Relaxed structures from a DFT study of SiH3SiH2 adsorbed on Mo(110) precovered with 1.7 (CH3)3CN per nm²

They can include metastable forms and reference structures, such as a clean host or a free molecule. Learned potentials proposed many of the starting structures, and made any amorphous part.

A slab (C12H32Mo100N3Si2), relaxed in rev-vdW-DF2 with the first 50 atoms held:
149
Lattice="13.6343 0 0 -4.5448 12.8545 0 0 0 25" pbc="T T F"
Mo 0 0 6
Mo 2.727 0 6
Mo 5.454 0 6
Mo 8.181 0 6
Mo 10.907 0 6
Mo -0.909 2.571 6
Mo 1.818 2.571 6
Mo 4.545 2.571 6
Mo 7.272 2.571 6
Mo 9.998 2.571 6
Mo -1.818 5.142 6
Mo 0.909 5.142 6
Mo 3.636 5.142 6
Mo 6.363 5.142 6
Mo 9.089 5.142 6
Mo -2.727 7.713 6
Mo 0 7.713 6
Mo 2.727 7.713 6
Mo 5.454 7.713 6
Mo 8.181 7.713 6
Mo -3.636 10.284 6
Mo -0.909 10.284 6
Mo 1.818 10.284 6
Mo 4.545 10.284 6
Mo 7.272 10.284 6
Mo 0.909 1.286 8.226
Mo 3.636 1.286 8.226
Mo 6.363 1.286 8.226
Mo 9.089 1.286 8.226
Mo 11.816 1.286 8.226
Mo 0 3.856 8.226
Mo 2.727 3.856 8.226
Mo 5.454 3.856 8.226
Mo 8.181 3.856 8.226
Mo 10.907 3.856 8.226
Mo -0.909 6.427 8.226
Mo 1.818 6.427 8.226
Mo 4.545 6.427 8.226
Mo 7.272 6.427 8.226
Mo 9.999 6.427 8.226
Mo -1.818 8.998 8.226
Mo 0.909 8.998 8.226
Mo 3.636 8.998 8.226
Mo 6.363 8.998 8.226
Mo 9.089 8.998 8.226
Mo -2.727 11.569 8.226
Mo 0 11.569 8.226
Mo 2.727 11.569 8.226
Mo 5.454 11.569 8.226
Mo 8.181 11.569 8.226
Mo -0.909 2.591 10.431
Mo 1.82 2.568 10.45
Mo 7.285 2.563 10.406
Mo 0.902 5.119 10.431
Mo -2.71 7.721 10.428
Mo 2.717 7.72 10.44
Mo -3.63 10.281 10.446
Mo -0.899 10.261 10.434
Mo 4.549 10.294 10.395
Mo -0.003 0.008 10.466
Mo 5.444 0 10.476
Mo 8.179 0 10.489
Mo 10.917 0.001 10.476
Mo 4.554 2.572 10.466
Mo 10 2.571 10.482
Mo 3.628 5.15 10.463
Mo 6.362 5.137 10.466
Mo -1.823 5.154 10.478
Mo 9.087 5.153 10.477
Mo 0.015 7.701 10.471
Mo 5.448 7.717 10.451
Mo 8.19 7.71 10.465
Mo 1.826 10.289 10.472
Mo 7.268 10.283 10.463
Mo -1.811 12.847 10.464
Mo 0.91 1.275 12.579
Mo 9.007 1.353 12.626
Mo 0.001 3.821 12.575
Mo 2.736 3.828 12.603
Mo 10.981 3.775 12.614
Mo 5.441 3.866 12.573
Mo -0.942 6.426 12.584
Mo 1.824 6.375 12.628
Mo 4.558 6.444 12.612
Mo 7.226 6.452 12.65
Mo -1.831 8.992 12.581
Mo 3.678 9.026 12.59
Mo 6.383 8.992 12.584
Mo 9.097 8.998 12.582
Mo 2.816 11.535 12.62
Mo 8.222 11.534 12.648
Mo -2.726 11.568 12.576
Mo 5.457 11.559 12.649
Mo 3.607 1.317 12.661
Mo 6.374 1.308 12.654
Mo 11.805 1.266 12.662
Mo 8.172 3.85 12.656
Mo 9.992 6.406 12.653
Mo 0.838 9.068 12.693
Mo -0.001 11.589 12.656
N 4.99 0.345 13.934
N 8.578 5.497 13.934
N 6.863 12.491 13.934
H 1.706 6.479 14.495
Si 2.383 8.027 14.495
H 0.882 8.855 14.553
H 2.577 12.311 15.315
C 5.103 0.278 15.424
H 9.431 0.731 15.404
C 8.631 5.495 15.428
C 6.774 12.495 15.426
H 10.442 4.285 15.481
H 10.351 6.841 15.536
H 5.154 11.025 15.496
H 1.287 11.076 15.482
H 10.88 1.769 15.573
H 6.513 1.938 15.551
H 8.925 3.342 15.573
H 6.683 4.528 15.636
H 6.614 6.309 15.636
H 8.769 7.668 15.588
H 6.789 10.317 15.599
H -1.125 11.759 15.634
H 2.972 0.628 15.742
H 13.18 0.754 15.676
H 4.801 2.425 15.683
H 8.84 11.838 15.68
C 1.608 12.079 15.803
C 10.433 0.808 15.871
C 9.419 4.271 15.901
C 9.319 6.774 15.923
C 6.166 11.171 15.912
C 5.531 1.649 15.965
C 7.199 5.439 15.979
C -0.803 12.743 16.016
C 8.184 12.661 16.01
Si 2.875 8.107 16.787
H 1.778 12.06 16.891
H 10.298 0.807 16.965
H 9.501 4.257 16.999
H 9.365 6.782 17.024
H 6.088 11.166 17.011
H 5.611 1.621 17.063
H 7.212 5.443 17.081
H 3.968 7.124 17.066
H 3.364 9.475 17.141
H -0.741 12.689 17.114
H 8.144 12.655 17.11
H 1.701 7.778 17.655

A slab (C12H32Mo100N3Si2), relaxed in rev-vdW-DF2 with the first 50 atoms held:
149
Lattice="13.6343 0 0 -4.5448 12.8545 0 0 0 25" pbc="T T F"
Mo 0 0 6
Mo 2.727 0 6
Mo 5.454 0 6
Mo 8.181 0 6
Mo 10.907 0 6
Mo -0.909 2.571 6
Mo 1.818 2.571 6
Mo 4.545 2.571 6
Mo 7.272 2.571 6
Mo 9.998 2.571 6
Mo -1.818 5.142 6
Mo 0.909 5.142 6
Mo 3.636 5.142 6
Mo 6.363 5.142 6
Mo 9.089 5.142 6
Mo -2.727 7.713 6
Mo 0 7.713 6
Mo 2.727 7.713 6
Mo 5.454 7.713 6
Mo 8.181 7.713 6
Mo -3.636 10.284 6
Mo -0.909 10.284 6
Mo 1.818 10.284 6
Mo 4.545 10.284 6
Mo 7.272 10.284 6
Mo 0.909 1.286 8.226
Mo 3.636 1.286 8.226
Mo 6.363 1.286 8.226
Mo 9.089 1.286 8.226
Mo 11.816 1.286 8.226
Mo 0 3.856 8.226
Mo 2.727 3.856 8.226
Mo 5.454 3.856 8.226
Mo 8.181 3.856 8.226
Mo 10.907 3.856 8.226
Mo -0.909 6.427 8.226
Mo 1.818 6.427 8.226
Mo 4.545 6.427 8.226
Mo 7.272 6.427 8.226
Mo 9.999 6.427 8.226
Mo -1.818 8.998 8.226
Mo 0.909 8.998 8.226
Mo 3.636 8.998 8.226
Mo 6.363 8.998 8.226
Mo 9.089 8.998 8.226
Mo -2.727 11.569 8.226
Mo 0 11.569 8.226
Mo 2.727 11.569 8.226
Mo 5.454 11.569 8.226
Mo 8.181 11.569 8.226
Mo 4.563 2.582 10.427
Mo 3.632 5.143 10.449
Mo 6.349 5.128 10.429
Mo 11.798 5.159 10.409
Mo 8.187 7.709 10.441
Mo -3.631 10.292 10.394
Mo 1.816 10.3 10.429
Mo 3.624 12.844 10.424
Mo 2.727 0.008 10.47
Mo 5.448 0.009 10.471
Mo 10.899 0.005 10.468
Mo 1.826 2.565 10.467
Mo 7.28 2.563 10.475
Mo 10.004 2.57 10.472
Mo 12.719 2.577 10.463
Mo 0.901 5.144 10.462
Mo 9.08 5.147 10.482
Mo -2.726 7.722 10.471
Mo 0.007 7.711 10.478
Mo 2.726 7.721 10.467
Mo 5.461 7.706 10.465
Mo -0.909 10.283 10.489
Mo 4.55 10.28 10.458
Mo 7.273 10.287 10.46
Mo -4.543 12.853 10.464
Mo 3.63 1.275 12.644
Mo 6.353 1.273 12.598
Mo 9.092 1.285 12.645
Mo 5.421 3.833 12.565
Mo 0.011 3.858 12.567
Mo 2.726 3.85 12.582
Mo 8.115 3.886 12.595
Mo 4.512 6.435 12.603
Mo 7.222 6.429 12.638
Mo 3.649 8.999 12.583
Mo 6.369 9.013 12.624
Mo 9.095 9.048 12.588
Mo -1.891 9.064 12.622
Mo 0.074 11.503 12.631
Mo -2.737 11.561 12.644
Mo 2.733 11.573 12.57
Mo 5.442 11.572 12.59
Mo 8.155 11.581 12.587
Mo 0.878 1.304 12.658
Mo 11.844 1.274 12.661
Mo 10.921 3.869 12.655
Mo -0.896 6.408 12.653
Mo 1.856 6.405 12.656
Mo 10.085 6.375 12.692
Mo 0.904 8.998 12.655
N 2.268 0.331 13.93
N 10.443 2.25 13.932
N 0.478 7.374 13.933
H 7.371 6.342 14.499
H 9.882 6.345 14.546
Si 8.604 7.504 14.502
H 8.913 4.011 15.279
H -0.765 11.439 15.31
C 2.354 0.229 15.419
H 8.143 2.396 15.448
C 10.329 2.358 15.418
C 0.414 7.459 15.424
H -1.262 8.856 15.364
H 4.539 0.199 15.493
H 11.436 4.235 15.53
H -1.744 7.142 15.546
H 1.23 9.486 15.509
H -3.317 11.209 15.518
H 2.459 8.197 15.627
H 9.574 0.325 15.655
H 1.33 2.128 15.739
H 3.104 2.265 15.66
H 12.454 2.775 15.684
H 0.016 5.326 15.656
H 1.745 5.755 15.718
H -4.321 12.675 15.657
H 11.345 0.461 15.774
C 8.99 3.022 15.772
C -0.995 7.893 15.844
C -0.858 12.427 15.803
C 1.439 8.485 15.926
C -3.355 12.229 15.941
C 10.395 0.955 16.034
C 2.275 1.637 16.024
C 11.482 3.217 15.955
C 0.734 6.08 16.016
Si 8.561 7.892 16.815
H 8.904 3.187 16.858
H -1.055 8.037 16.935
H -0.795 12.265 16.89
H 1.402 8.556 17.024
H -3.312 12.149 17.038
H 10.318 1.014 17.13
H 2.327 1.585 17.123
H 11.424 3.298 17.052
H 0.69 6.115 17.116
H 7.305 8.622 17.165
H 9.732 8.74 17.196
H 8.617 6.623 17.61

A slab (C12H32Mo100N3Si2), relaxed in rev-vdW-DF2 with the first 50 atoms held:
149
Lattice="13.6343 0 0 -4.5448 12.8545 0 0 0 25" pbc="T T F"
Mo 0 0 6
Mo 2.727 0 6
Mo 5.454 0 6
Mo 8.181 0 6
Mo 10.907 0 6
Mo -0.909 2.571 6
Mo 1.818 2.571 6
Mo 4.545 2.571 6
Mo 7.272 2.571 6
Mo 9.998 2.571 6
Mo -1.818 5.142 6
Mo 0.909 5.142 6
Mo 3.636 5.142 6
Mo 6.363 5.142 6
Mo 9.089 5.142 6
Mo -2.727 7.713 6
Mo 0 7.713 6
Mo 2.727 7.713 6
Mo 5.454 7.713 6
Mo 8.181 7.713 6
Mo -3.636 10.284 6
Mo -0.909 10.284 6
Mo 1.818 10.284 6
Mo 4.545 10.284 6
Mo 7.272 10.284 6
Mo 0.909 1.286 8.226
Mo 3.636 1.286 8.226
Mo 6.363 1.286 8.226
Mo 9.089 1.286 8.226
Mo 11.816 1.286 8.226
Mo 0 3.856 8.226
Mo 2.727 3.856 8.226
Mo 5.454 3.856 8.226
Mo 8.181 3.856 8.226
Mo 10.907 3.856 8.226
Mo -0.909 6.427 8.226
Mo 1.818 6.427 8.226
Mo 4.545 6.427 8.226
Mo 7.272 6.427 8.226
Mo 9.999 6.427 8.226
Mo -1.818 8.998 8.226
Mo 0.909 8.998 8.226
Mo 3.636 8.998 8.226
Mo 6.363 8.998 8.226
Mo 9.089 8.998 8.226
Mo -2.727 11.569 8.226
Mo 0 11.569 8.226
Mo 2.727 11.569 8.226
Mo 5.454 11.569 8.226
Mo 8.181 11.569 8.226
Mo -0.911 2.592 10.433
Mo 1.817 2.57 10.445
Mo 7.282 2.56 10.406
Mo 0.901 5.12 10.431
Mo -2.708 7.724 10.425
Mo 2.717 7.718 10.443
Mo -3.63 10.28 10.446
Mo -0.897 10.264 10.437
Mo 4.55 10.293 10.394
Mo -0.004 0.007 10.465
Mo 8.18 -0.001 10.486
Mo 10.919 0.003 10.476
Mo 4.554 2.573 10.464
Mo 9.999 2.572 10.487
Mo 6.363 5.138 10.47
Mo 3.629 5.151 10.464
Mo 9.085 5.151 10.474
Mo 11.81 5.155 10.476
Mo 0.015 7.7 10.473
Mo 5.451 7.716 10.456
Mo 8.191 7.708 10.465
Mo 1.828 10.288 10.474
Mo 7.267 10.282 10.463
Mo -1.813 12.847 10.463
Mo 0.897 12.853 10.479
Mo 0.91 1.274 12.577
Mo 3.593 1.32 12.649
Mo 9.004 1.349 12.627
Mo -0.002 3.825 12.571
Mo 2.732 3.834 12.598
Mo 10.976 3.774 12.625
Mo 5.441 3.867 12.573
Mo -0.943 6.429 12.581
Mo 1.829 6.378 12.633
Mo 4.565 6.442 12.618
Mo 9.988 6.411 12.643
Mo -1.831 8.992 12.58
Mo 3.685 9.027 12.595
Mo 6.383 8.991 12.586
Mo 9.099 8.993 12.581
Mo 2.816 11.531 12.608
Mo 8.227 11.538 12.646
Mo -2.73 11.568 12.577
Mo 6.363 1.3 12.658
Mo 11.8 1.272 12.662
Mo 8.169 3.838 12.654
Mo 7.231 6.44 12.663
Mo 0.841 9.071 12.698
Mo -0.001 11.588 12.662
Mo 5.466 11.559 12.65
N 4.958 0.365 13.934
N 8.61 5.48 13.934
N 6.869 12.488 13.934
H 1.717 6.486 14.502
Si 2.382 8.036 14.499
H 0.886 8.875 14.558
C 4.992 0.285 15.426
H 9.721 1.109 15.425
H 10.26 3.89 15.356
C 8.694 5.407 15.424
H 2.132 11.755 15.413
C 6.819 12.53 15.428
H 7.744 3.445 15.537
H 10.873 5.566 15.513
H -0.346 11.102 15.502
H 4.664 12.251 15.544
H 13.427 0.359 15.631
H 7.138 0.625 15.56
H 12.229 1.679 15.558
H 9.252 7.506 15.641
H 6.356 10.405 15.624
H -1.593 12.379 15.597
H 3.638 1.976 15.69
H 5.363 2.422 15.663
H 6.606 4.816 15.659
H 7.495 7.207 15.718
H 8.1 10.776 15.657
C 10.075 4.875 15.829
C 9.968 0.125 15.869
C 12.417 0.664 15.948
C -0.574 12.101 15.912
C 1.853 12.725 15.87
C 4.645 1.661 16.009
C 7.607 4.46 15.951
C 8.481 6.809 16.01
C 7.107 11.128 15.983
Si 2.879 8.185 16.784
H 10.141 4.742 16.921
H 9.912 0.222 16.965
H 12.391 0.706 17.048
H 7.651 4.394 17.049
H -0.554 12.032 17.011
H 1.905 12.609 16.964
H 4.668 1.628 17.109
H 8.534 6.776 17.11
H 4.111 7.385 17.064
H 3.155 9.617 17.119
H 7.086 11.142 17.084
H 1.776 7.693 17.668

A slab (C12H32Mo100N3Si2), relaxed in rev-vdW-DF2 with the first 50 atoms held:
149
Lattice="13.6343 0 0 -4.5448 12.8545 0 0 0 25" pbc="T T F"
Mo 0 0 6
Mo 2.727 0 6
Mo 5.454 0 6
Mo 8.181 0 6
Mo 10.907 0 6
Mo -0.909 2.571 6
Mo 1.818 2.571 6
Mo 4.545 2.571 6
Mo 7.272 2.571 6
Mo 9.998 2.571 6
Mo -1.818 5.142 6
Mo 0.909 5.142 6
Mo 3.636 5.142 6
Mo 6.363 5.142 6
Mo 9.089 5.142 6
Mo -2.727 7.713 6
Mo 0 7.713 6
Mo 2.727 7.713 6
Mo 5.454 7.713 6
Mo 8.181 7.713 6
Mo -3.636 10.284 6
Mo -0.909 10.284 6
Mo 1.818 10.284 6
Mo 4.545 10.284 6
Mo 7.272 10.284 6
Mo 0.909 1.286 8.226
Mo 3.636 1.286 8.226
Mo 6.363 1.286 8.226
Mo 9.089 1.286 8.226
Mo 11.816 1.286 8.226
Mo 0 3.856 8.226
Mo 2.727 3.856 8.226
Mo 5.454 3.856 8.226
Mo 8.181 3.856 8.226
Mo 10.907 3.856 8.226
Mo -0.909 6.427 8.226
Mo 1.818 6.427 8.226
Mo 4.545 6.427 8.226
Mo 7.272 6.427 8.226
Mo 9.999 6.427 8.226
Mo -1.818 8.998 8.226
Mo 0.909 8.998 8.226
Mo 3.636 8.998 8.226
Mo 6.363 8.998 8.226
Mo 9.089 8.998 8.226
Mo -2.727 11.569 8.226
Mo 0 11.569 8.226
Mo 2.727 11.569 8.226
Mo 5.454 11.569 8.226
Mo 8.181 11.569 8.226
Mo 5.442 0.011 10.409
Mo 6.357 5.115 10.446
Mo 3.655 5.154 10.432
Mo 9.081 5.166 10.436
Mo 2.728 7.716 10.448
Mo 8.169 7.727 10.444
Mo 10.89 7.708 10.431
Mo -3.607 10.299 10.437
Mo 9.086 12.831 10.43
Mo 6.364 12.851 10.445
Mo 2.732 0.008 10.486
Mo 8.171 0.001 10.464
Mo 1.809 2.575 10.476
Mo 4.542 2.571 10.487
Mo 7.285 2.571 10.478
Mo 9.996 2.58 10.464
Mo 12.726 2.563 10.463
Mo 0.916 5.144 10.464
Mo 11.808 5.148 10.451
Mo -0.01 7.715 10.466
Mo 5.465 7.709 10.468
Mo -0.904 10.275 10.473
Mo 1.812 10.291 10.467
Mo 4.553 10.278 10.463
Mo 7.281 10.283 10.457
Mo 3.723 1.22 12.633
Mo 9.134 1.248 12.647
Mo 0.921 1.298 12.648
Mo 11.808 1.3 12.58
Mo 5.359 3.891 12.596
Mo 10.907 3.862 12.583
Mo -0.914 6.429 12.584
Mo 1.8 6.428 12.584
Mo 4.506 6.424 12.578
Mo 7.276 6.377 12.627
Mo 10.015 6.428 12.586
Mo -1.809 9.008 12.648
Mo 3.617 8.99 12.612
Mo 9.12 9.003 12.583
Mo -2.803 11.633 12.602
Mo 2.732 11.564 12.568
Mo 5.456 11.586 12.607
Mo 8.172 11.589 12.587
Mo 6.358 1.27 12.662
Mo 2.705 3.839 12.653
Mo 8.18 3.827 12.653
Mo -0.049 3.884 12.652
Mo 0.951 8.977 12.661
Mo 6.282 9.059 12.707
Mo 0.011 11.586 12.658
N 7.77 2.209 13.933
N 1.3 2.93 13.943
N -0.428 9.95 13.931
H 7.197 6.474 14.492
Si 7.835 8.041 14.51
H 6.33 8.834 14.569
H -1.96 11.683 15.324
H 3.013 1.472 15.422
C 7.738 2.298 15.424
C 1.335 2.863 15.435
H 6.034 3.657 15.416
C -0.544 10.027 15.421
H -2.731 10.07 15.441
H 0.523 0.834 15.525
H 8.495 4.35 15.481
H 5.597 1.926 15.559
H -0.711 2.121 15.61
H 9.765 3.097 15.587
H 3.482 3.193 15.574
H -1.306 7.989 15.615
H 0.571 11.895 15.569
H 7.406 0.157 15.679
H 9.123 0.632 15.691
H 0 4.573 15.681
H 1.732 4.997 15.663
H 0.468 8.119 15.738
H 1.583 10.43 15.702
C -1.883 10.681 15.79
C 0.305 1.838 15.93
C 2.738 2.442 15.882
C 6.327 2.69 15.87
C 8.741 3.359 15.901
C 8.112 0.932 16.014
C 1.002 4.247 16.009
C -0.482 8.609 16.006
C 0.611 10.87 15.977
Si 8.294 8.034 16.809
H -1.973 10.808 16.881
H 0.323 1.777 17.03
H 2.787 2.326 16.976
H 6.275 2.801 16.965
H 8.721 3.439 16.999
H 9.496 7.174 17.041
H 8.096 0.973 17.114
H 1.017 4.219 17.109
H -0.562 8.645 17.104
H 0.549 10.93 17.075
H 8.607 9.423 17.265
H 7.162 7.5 17.631
